Relaxed crystal structures

SmWN3 (Pna21), relaxed in r2SCAN:
{"group": "Pna2_1", "cell": {"a": 5.629, "b": 5.524, "c": 7.984}, "sites": [["Sm", "4a", 0.0455, 0.99, 0.255], ["W", "4a", 0.0277, 0.4901, 0.0226], ["N", "4a", 0.4868, 0.0782, 0.249], ["N", "4a", 0.2837, 0.7112, 0.0407], ["N", "4a", 0.7027, 0.2905, 0.9582]]}

YWN3 (R-3c), no spin, relaxed in r2SCAN:
{"group": "R-3c", "cell": {"a": 5.556, "c": 13.331}, "sites": [["Y", "6a", 0, 0, 0.25], ["W", "6b", 0, 0, 0], ["N", "18e", 0.5812, 0, 0.25]]}

YWN3 (Ia-3), relaxed in r2SCAN:
{"group": "Ia-3", "cell": {"a": 12.888}, "sites": [["Y", "24d", 0.125, 0, 0.25], ["Y", "8b", 0.25, 0.25, 0.25], ["W", "8a", 0, 0, 0], ["W", "24d", 0.3748, 0, 0.25], ["N", "48e", 0.9676, 0.0501, 0.1462], ["N", "48e", 0.1877, 0.2825, 0.0874]]}

YWN3 (Iba2), relaxed in r2SCAN:
{"group": "Iba2", "cell": {"a": 12.929, "b": 12.878, "c": 12.9}, "sites": [["Y", "8c", 0.1251, 0.7484, 0.2561], ["Y", "8c", 0.2553, 0.8751, -0.0007], ["Y", "4a", 0, 0, 0.1247], ["Y", "4b", 0, 0.5, 0.8741], ["Y", "8c", 0.2504, -0.001, 0.249], ["W", "8c", 0.0097, 0.753, 0.009], ["W", "8c", 0.3744, 0.7489, 0.2521], ["W", "8c", 0.2457, 0.1241, -0.0005], ["W", "4a", 0, 0, 0.3729], ["W", "4b", 0, 0.5, 0.6231], ["N", "8c", 0.969, 0.7994, 0.1457], ["N", "8c", 0.1475, 0.7173, 0.0493], ["N", "8c", 0.0488, 0.8953, 0.9659], ["N", "8c", 0.0341, 0.6985, 0.8522], ["N", "8c", 0.8531, 0.783, 0.9472], ["N", "8c", 0.9497, 0.6039, 0.0303], ["N", "8c", 0.1843, 0.0314, 0.0872], ["N", "8c", 0.0867, 0.9378, 0.281], ["N", "8c", 0.2822, 0.8358, 0.1893], ["N", "8c", 0.8093, 0.4675, 0.9126], ["N", "8c", 0.9116, 0.5614, 0.7156], ["N", "8c", 0.7175, 0.6611, 0.8142]]}

TbWN3 (Iba2), relaxed in r2SCAN:
{"group": "Iba2", "cell": {"a": 12.956, "b": 12.905, "c": 12.926}, "sites": [["Tb", "8c", 0.125, 0.7484, 0.2561], ["Tb", "8c", 0.2558, 0.875, -0.0007], ["Tb", "4a", 0, 0, 0.1245], ["Tb", "4b", 0, 0.5, 0.8741], ["Tb", "8c", 0.2505, -0.001, 0.2489], ["W", "8c", 0.0099, 0.7533, 0.009], ["W", "8c", 0.3746, 0.7487, 0.2521], ["W", "8c", 0.2458, 0.1243, -0.0006], ["W", "4a", 0, 0, 0.373], ["W", "4b", 0, 0.5, 0.6228], ["N", "8c", 0.969, 0.7993, 0.1454], ["N", "8c", 0.1473, 0.7173, 0.0491], ["N", "8c", 0.0486, 0.8952, 0.9658], ["N", "8c", 0.0342, 0.6987, 0.8521], ["N", "8c", 0.853, 0.7831, 0.9472], ["N", "8c", 0.9499, 0.604, 0.0303], ["N", "8c", 0.1844, 0.0319, 0.0868], ["N", "8c", 0.0863, 0.9378, 0.2812], ["N", "8c", 0.2827, 0.8353, 0.1892], ["N", "8c", 0.8097, 0.4674, 0.9131], ["N", "8c", 0.9121, 0.5616, 0.7152], ["N", "8c", 0.7173, 0.6615, 0.8143]]}

NdWN3 (R3c), relaxed in MS2:
{"group": "R3c", "cell": {"a": 5.621, "c": 13.65}, "sites": [["Nd", "6a", 0, 0, 0.26], ["W", "6a", 0, 0, 0.0112], ["N", "18b", 0.5648, 0.0021, 0.2424]]}

ScWN3 (C2/c), relaxed in MS2:
{"group": "C2/c", "cell": {"a": 11.102, "b": 9.221, "c": 5.967, "beta": 114.11}, "sites": [["Sc", "4e", 0, 0.0901, 0.25], ["Sc", "4e", 0, 0.7316, 0.25], ["W", "8f", 0.2092, 0.4105, 0.2046], ["N", "8f", 0.1068, 0.1028, 0.6565], ["N", "8f", 0.1259, 0.2415, 0.1769], ["N", "8f", 0.1418, 0.5435, 0.3722]]}

LaCrN3 (C2/c), relaxed in MS2:
{"group": "C2/c", "cell": {"a": 12.916, "b": 7.473, "c": 10.575, "beta": 113.44}, "sites": [["La", "8f", 0.0848, 0.2455, 0.4989], ["La", "4c", 0.25, 0.25, 0], ["Cr", "8f", 0.1203, 0.4623, 0.2472], ["Cr", "4e", 0, 0.8238, 0.25], ["N", "8f", 0.1259, 0.4068, 0.0967], ["N", "8f", 0.2266, 0.4033, 0.3933], ["N", "8f", 0.1166, 0.6994, 0.248], ["N", "4e", 0, 0.3503, 0.25], ["N", "8f", 0.0492, 0.938, 0.3975]]}

PrCrN3 (C2/c), relaxed in MS2:
{"group": "C2/c", "cell": {"a": 12.837, "b": 7.429, "c": 10.476, "beta": 113.49}, "sites": [["Pr", "8f", 0.0844, 0.2472, 0.4986], ["Pr", "4c", 0.25, 0.25, 0], ["Cr", "8f", 0.1213, 0.4619, 0.2469], ["Cr", "4e", 0, 0.8258, 0.25], ["N", "8f", 0.1261, 0.406, 0.0945], ["N", "8f", 0.2285, 0.4015, 0.3936], ["N", "8f", 0.1174, 0.7003, 0.2474], ["N", "4e", 0, 0.3501, 0.25], ["N", "8f", 0.0497, 0.9413, 0.3983]]}

YWN3 (Pna21), relaxed in HSEsol:
{"group": "Pna2_1", "cell": {"a": 5.582, "b": 5.375, "c": 7.792}, "sites": [["Y", "4a", 0.0592, 0.9867, 0.255], ["W", "4a", 0.03, 0.4871, 0.0248], ["N", "4a", 0.4786, 0.0905, 0.2533], ["N", "4a", 0.292, 0.7021, 0.0506], ["N", "4a", 0.6963, 0.3015, 0.9548]]}
